Relaxed point defects in Cu2ZrSn (P63/mmc)

Each is one defect in a periodic cell, named by the atoms that it adds and removes. Nearby atoms may have rearranged, and its site needn't be the most stable one. Unless it was free, the lattice is the bulk crystal's, which may come from another functional.

One interstitial N atom (Cu32NSn16Zr16), relaxed in r2SCAN with the lattice free:
65
Lattice="4.2791 7.4117 0.0001 4.2791 -7.4117 -0.0001 0 0.0002 -17.2018" pbc="T T T"
Cu 4.301 4.945 -16.431
Cu 4.301 -2.451 -16.319
Cu 2.175 1.231 -16.319
Cu 6.426 1.231 -16.319
Zr 4.301 -4.937 -15.238
Zr 2.173 -1.224 -15.098
Zr 6.428 -1.224 -15.098
Zr 4.301 2.46 -15.098
Cu 4.301 4.945 -13.995
Cu 4.301 -2.501 -13.782
Cu 2.131 1.256 -13.782
Cu 6.47 1.256 -13.782
Sn 4.301 0.004 -12.965
Sn 2.268 3.771 -12.98
Sn 6.333 3.771 -12.98
Sn 4.301 7.292 -12.98
Cu 4.301 -4.937 -12.674
Cu 2.23 -1.192 -11.971
Cu 6.371 -1.192 -11.971
Cu 4.301 2.394 -11.971
N 4.301 -4.937 -10.748
Zr 4.301 -2.766 -10.748
Zr 1.902 1.389 -10.748
Zr 6.699 1.389 -10.748
Zr 4.301 4.945 -10.748
Cu 2.23 -1.192 -9.526
Cu 6.371 -1.192 -9.526
Cu 4.301 2.394 -9.526
Cu 4.301 -4.937 -8.822
Sn 4.301 0.004 -8.532
Sn 2.268 3.771 -8.516
Sn 6.333 3.771 -8.516
Sn 4.301 7.292 -8.516
Cu 4.301 -2.502 -7.715
Cu 2.131 1.256 -7.715
Cu 6.47 1.256 -7.715
Cu 4.301 4.945 -7.501
Zr 2.173 -1.224 -6.398
Zr 6.428 -1.224 -6.398
Zr 4.301 2.46 -6.398
Zr 4.301 -4.937 -6.259
Cu 4.301 -2.451 -5.178
Cu 2.175 1.231 -5.178
Cu 6.426 1.231 -5.178
Cu 4.301 4.945 -5.066
Sn 2.167 -3.706 -4.264
Sn 0.022 0.01 -4.264
Sn 4.301 0.004 -4.27
Sn 2.155 3.706 -4.264
Cu 4.301 -4.937 -3.366
Cu 2.157 -1.234 -3.392
Cu 6.444 -1.234 -3.392
Cu 4.301 2.478 -3.392
Zr 4.301 -2.463 -2.148
Zr 2.164 1.237 -2.147
Zr 6.437 1.237 -2.147
Zr 4.301 4.945 -2.147
Cu 4.301 -4.937 -0.929
Cu 2.157 -1.234 -0.903
Cu 6.444 -1.234 -0.903
Cu 4.301 2.478 -0.903
Sn 2.167 -3.706 -0.031
Sn 0.022 0.01 -0.031
Sn 4.301 0.004 -0.025
Sn 2.155 3.706 -0.031

One interstitial O atom (Cu32OSn16Zr16), relaxed in r2SCAN with the lattice free:
65
Lattice="4.281 7.4149 0 4.281 -7.4149 0 0 0.0001 -17.1795" pbc="T T T"
Cu 4.283 4.913 -16.406
Cu 4.283 -2.485 -16.299
Cu 2.157 1.197 -16.299
Cu 6.409 1.197 -16.299
Zr 4.283 -4.974 -15.236
Zr 2.152 -1.261 -15.08
Zr 6.413 -1.261 -15.08
Zr 4.283 2.43 -15.08
Cu 4.283 4.913 -13.967
Cu 4.283 -2.541 -13.764
Cu 2.109 1.225 -13.764
Cu 6.457 1.225 -13.764
Sn 4.283 -0.031 -12.957
Sn 2.248 3.738 -12.936
Sn 6.317 3.738 -12.936
Sn 4.283 7.262 -12.936
Cu 4.283 -4.974 -12.697
Cu 2.218 -1.223 -11.96
Cu 6.348 -1.223 -11.96
Cu 4.283 2.354 -11.96
O 4.283 -4.974 -10.739
Zr 4.283 -2.733 -10.739
Zr 1.942 1.321 -10.739
Zr 6.623 1.321 -10.739
Zr 4.283 4.913 -10.739
Cu 2.218 -1.223 -9.518
Cu 6.348 -1.223 -9.518
Cu 4.283 2.354 -9.518
Cu 4.283 -4.974 -8.781
Sn 4.283 -0.031 -8.521
Sn 2.248 3.738 -8.542
Sn 6.317 3.738 -8.542
Sn 4.283 7.262 -8.542
Cu 4.283 -2.541 -7.714
Cu 2.109 1.225 -7.714
Cu 6.457 1.225 -7.714
Cu 4.283 4.913 -7.511
Zr 2.152 -1.261 -6.398
Zr 6.413 -1.261 -6.398
Zr 4.283 2.43 -6.398
Zr 4.283 -4.974 -6.242
Cu 4.283 -2.485 -5.179
Cu 2.157 1.197 -5.179
Cu 6.409 1.197 -5.179
Cu 4.283 4.913 -5.072
Sn 4.283 -0.031 -4.274
Sn 2.138 3.674 -4.267
Sn 6.427 3.674 -4.267
Sn 4.283 7.389 -4.267
Cu 4.283 -4.974 -3.365
Cu 2.139 -1.268 -3.393
Cu 6.426 -1.268 -3.393
Cu 4.283 2.445 -3.393
Zr 4.283 -2.498 -2.149
Zr 2.146 1.203 -2.149
Zr 6.419 1.203 -2.149
Zr 4.283 4.913 -2.149
Cu 4.283 -4.974 -0.933
Cu 2.139 -1.268 -0.906
Cu 6.426 -1.268 -0.906
Cu 4.283 2.445 -0.906
Sn 4.283 -0.031 -0.025
Sn 2.138 3.674 -0.032
Sn 6.427 3.674 -0.032
Sn 4.283 7.389 -0.032

One interstitial C atom (CCu32Sn16Zr16), relaxed in r2SCAN with the lattice free:
65
Lattice="4.2786 7.4108 0.0001 4.2786 -7.4108 -0.0001 0 0.0002 -17.241" pbc="T T T"
Cu 4.269 4.933 -16.492
Cu 4.269 -2.461 -16.384
Cu 2.144 1.219 -16.384
Cu 6.393 1.219 -16.384
Zr 4.269 -4.948 -15.296
Zr 2.141 -1.236 -15.154
Zr 6.396 -1.236 -15.154
Zr 4.269 2.449 -15.153
Cu 4.269 4.933 -14.054
Cu 4.269 -2.511 -13.847
Cu 2.1 1.244 -13.847
Cu 6.437 1.244 -13.847
Sn 4.269 -0.007 -13.017
Sn 2.23 3.756 -13.045
Sn 6.307 3.756 -13.045
Sn 4.269 7.287 -13.045
Cu 4.269 -4.948 -12.714
Cu 2.186 -1.21 -12.023
Cu 6.351 -1.21 -12.023
Cu 4.269 2.397 -12.023
C 4.269 -4.948 -10.792
Zr 4.269 -2.758 -10.792
Zr 1.886 1.368 -10.792
Zr 6.651 1.368 -10.792
Zr 4.269 4.933 -10.792
Cu 2.186 -1.21 -9.561
Cu 6.351 -1.21 -9.561
Cu 4.269 2.397 -9.561
Cu 4.269 -4.948 -8.87
Sn 4.269 -0.007 -8.567
Sn 2.23 3.756 -8.538
Sn 6.307 3.756 -8.538
Sn 4.269 7.287 -8.538
Cu 4.269 -2.511 -7.737
Cu 2.1 1.244 -7.737
Cu 6.437 1.244 -7.737
Cu 4.269 4.933 -7.53
Zr 2.141 -1.236 -6.43
Zr 6.396 -1.236 -6.43
Zr 4.269 2.449 -6.43
Zr 4.269 -4.948 -6.288
Cu 4.269 -2.461 -5.2
Cu 2.144 1.219 -5.2
Cu 6.393 1.219 -5.2
Cu 4.269 4.933 -5.091
Sn 6.402 -3.716 -4.288
Sn 4.269 -0.007 -4.294
Sn 8.547 -0.001 -4.288
Sn 6.414 3.694 -4.288
Cu 4.269 -4.948 -3.392
Cu 2.126 -1.245 -3.419
Cu 6.411 -1.245 -3.419
Cu 4.269 2.467 -3.419
Zr 4.269 -2.474 -2.171
Zr 2.132 1.226 -2.171
Zr 6.405 1.226 -2.171
Zr 4.269 4.933 -2.171
Cu 4.269 -4.948 -0.951
Cu 2.126 -1.245 -0.924
Cu 6.411 -1.245 -0.924
Cu 4.269 2.467 -0.924
Sn 6.402 -3.716 -0.055
Sn 8.547 -0.001 -0.055
Sn 6.414 3.694 -0.055
Sn 4.269 -0.008 -0.049

One interstitial He atom (Cu32HeSn16Zr16), relaxed in r2SCAN with the lattice free:
65
Lattice="4.3308 7.4497 0 4.2862 -7.4239 0 0 0 -16.931" pbc="T T T"
Cu 4.304 -2.468 -16.09
Cu 2.146 1.235 -16.073
Cu 6.459 1.259 -16.102
Cu 4.323 4.959 -16.102
Zr 4.287 -4.945 -14.858
Zr 2.15 -1.244 -14.858
Zr 6.455 -1.226 -14.864
Zr 4.296 2.476 -14.856
Cu 4.315 -2.461 -13.603
Cu 2.146 1.235 -13.565
Cu 6.432 1.289 -13.619
Cu 4.335 4.92 -13.619
Sn 8.571 -0.004 -12.926
Sn 2.186 -3.691 -12.727
Sn 4.332 0.012 -12.721
Sn 2.18 3.74 -12.721
Cu 4.326 -4.951 -11.871
Cu 2.165 -1.207 -11.871
Cu 4.382 2.526 -11.89
Cu 6.512 -1.193 -11.83
Zr 4.328 -2.454 -10.602
He 0.678 0.388 -10.602
Zr 2.335 1.344 -10.602
Zr 6.461 1.295 -10.602
Zr 4.356 4.942 -10.602
Cu 6.512 -1.193 -9.373
Cu 4.326 -4.951 -9.332
Cu 2.165 -1.207 -9.332
Cu 4.382 2.526 -9.313
Sn 2.186 -3.691 -8.476
Sn 4.332 0.012 -8.482
Sn 2.18 3.74 -8.482
Sn 8.571 -0.004 -8.277
Cu 4.315 -2.461 -7.601
Cu 2.146 1.235 -7.638
Cu 6.432 1.289 -7.584
Cu 4.335 4.92 -7.584
Zr 4.287 -4.945 -6.346
Zr 2.15 -1.244 -6.346
Zr 6.455 -1.226 -6.339
Zr 4.296 2.476 -6.347
Cu 4.304 -2.468 -5.113
Cu 2.146 1.235 -5.13
Cu 6.459 1.259 -5.101
Cu 4.323 4.959 -5.101
Sn 2.15 -3.712 -4.244
Sn 4.305 0.013 -4.244
Sn 2.167 3.716 -4.244
Sn 4.33 7.445 -4.234
Cu 4.3 -4.945 -3.375
Cu 2.157 -1.233 -3.375
Cu 6.459 -1.224 -3.374
Cu 4.328 2.495 -3.376
Zr 4.308 -2.466 -2.136
Zr 2.169 1.249 -2.136
Zr 6.478 1.258 -2.136
Zr 4.332 4.976 -2.136
Cu 4.3 -4.945 -0.898
Cu 2.157 -1.233 -0.898
Cu 6.459 -1.224 -0.898
Cu 4.328 2.495 -0.896
Sn 2.15 -3.712 -0.029
Sn 4.305 0.013 -0.028
Sn 2.167 3.716 -0.028
Sn 4.33 7.445 -0.039

One interstitial B atom (BCu32Sn16Zr16), relaxed in r2SCAN with the lattice free:
65
Lattice="4.2832 7.4188 0.0001 4.2832 -7.4188 -0.0001 0 0.0002 -17.2207" pbc="T T T"
Cu 2.157 1.23 -16.984
Cu 4.262 -2.5 -16.3
Cu 6.44 1.272 -16.3
Cu 4.334 4.919 -16.3
Zr 4.455 -5.043 -15.057
Zr 6.44 -1.243 -15.057
Zr 2.157 -1.062 -15.057
B 2.157 1.23 -15.057
Zr 4.142 2.376 -15.057
Cu 4.262 -2.5 -13.814
Cu 6.44 1.272 -13.814
Cu 4.334 4.919 -13.814
Cu 2.157 1.23 -13.13
Sn 2.157 -3.716 -12.848
Sn 6.44 -3.619 -12.816
Sn 4.382 -0.055 -12.816
Sn 8.498 -0.055 -12.816
Cu 4.326 -4.968 -11.989
Cu 2.157 -1.211 -11.988
Cu 4.271 2.451 -11.988
Cu 6.44 -1.243 -11.822
Zr 4.289 -2.485 -10.705
Zr 6.44 1.241 -10.705
Zr 4.308 4.934 -10.705
Zr 2.157 1.23 -10.537
Cu 4.28 -4.942 -9.463
Cu 2.157 -1.264 -9.463
Cu 4.317 2.477 -9.463
Cu 6.44 -1.243 -9.377
Sn 2.157 -3.716 -8.564
Sn 0.018 -0.005 -8.56
Sn 4.295 -0.005 -8.56
Sn 2.157 3.699 -8.56
Cu 4.3 -2.478 -7.693
Cu 2.157 1.23 -7.664
Cu 6.44 1.228 -7.693
Cu 4.297 4.94 -7.693
Zr 4.297 -4.951 -6.446
Zr 2.157 -1.245 -6.446
Zr 6.44 -1.243 -6.446
Zr 4.3 2.467 -6.446
Cu 4.3 -2.478 -5.2
Cu 2.157 1.23 -5.228
Cu 6.44 1.228 -5.2
Cu 4.297 4.94 -5.2
Sn 2.157 -3.716 -4.329
Sn 0.018 -0.005 -4.333
Sn 4.295 -0.005 -4.333
Sn 2.157 3.699 -4.333
Cu 6.44 -1.243 -3.515
Cu 4.28 -4.942 -3.43
Cu 2.157 -1.264 -3.43
Cu 4.317 2.477 -3.43
Zr 2.157 1.23 -2.356
Zr 4.289 -2.485 -2.188
Zr 6.44 1.241 -2.188
Zr 4.308 4.934 -2.188
Cu 6.44 -1.243 -1.071
Cu 4.326 -4.968 -0.904
Cu 2.157 -1.212 -0.904
Cu 4.271 2.451 -0.904
Sn 6.44 -3.619 -0.076
Sn 4.383 -0.055 -0.076
Sn 8.498 -0.055 -0.076
Sn 2.157 -3.716 -0.045

One interstitial F atom (Cu32FSn16Zr16), relaxed in r2SCAN with the lattice free:
65
Lattice="4.3043 7.4537 0.0001 4.303 -7.453 0 -0.0001 -0.0001 -16.9239" pbc="T T T"
Cu 4.294 -2.482 -16.07
Cu 2.141 1.247 -16.07
Cu 6.447 1.247 -16.071
Cu 4.294 4.973 -16.054
Zr 4.293 -4.965 -14.832
Zr 2.143 -1.238 -14.831
Zr 6.444 -1.238 -14.831
Zr 4.294 2.487 -14.831
Cu 4.293 -2.506 -13.584
Cu 2.12 1.258 -13.584
Cu 6.467 1.259 -13.585
Cu 4.295 4.973 -13.57
Sn 4.294 0.004 -12.874
Sn 6.451 -3.72 -12.7
Sn 8.597 0 -12.698
Sn 6.442 3.733 -12.698
Cu 4.295 -4.964 -11.854
Cu 2.148 -1.235 -11.832
Cu 6.439 -1.234 -11.83
Cu 4.294 2.481 -11.83
Zr 4.294 -2.495 -10.591
Zr 2.13 1.253 -10.591
Zr 6.46 1.255 -10.591
Zr 4.295 4.973 -10.591
F 4.294 0.004 -10.186
Cu 4.296 -4.964 -9.355
Cu 2.103 -1.261 -9.291
Cu 6.484 -1.26 -9.291
Cu 4.295 2.532 -9.291
Sn 6.442 -3.725 -8.456
Sn 8.597 0.01 -8.457
Sn 6.451 3.728 -8.457
Sn 4.294 0.004 -7.984
Cu 4.294 -2.516 -7.603
Cu 2.111 1.264 -7.603
Cu 6.476 1.263 -7.604
Cu 4.294 4.973 -7.618
Zr 4.293 -4.965 -6.343
Zr 2.12 -1.252 -6.327
Zr 6.468 -1.251 -6.326
Zr 4.294 2.513 -6.326
Cu 4.294 -2.481 -5.097
Cu 2.142 1.246 -5.097
Cu 6.447 1.247 -5.097
Cu 4.295 4.973 -5.103
Sn 6.444 -3.723 -4.221
Sn 4.295 0.004 -4.193
Sn 8.598 0.006 -4.221
Sn 6.448 3.73 -4.221
Cu 4.294 -4.965 -3.357
Cu 2.14 -1.24 -3.357
Cu 6.45 -1.24 -3.356
Cu 4.295 2.492 -3.356
Zr 4.295 -2.476 -2.119
Zr 2.147 1.245 -2.119
Zr 6.444 1.245 -2.119
Zr 4.295 4.973 -2.112
Cu 4.294 -4.965 -0.879
Cu 2.143 -1.238 -0.879
Cu 6.447 -1.238 -0.878
Cu 4.295 2.489 -0.878
Sn 6.447 -3.722 -0.011
Sn 4.294 0.004 -0.018
Sn 8.598 0.003 -0.011
Sn 6.446 3.732 -0.011
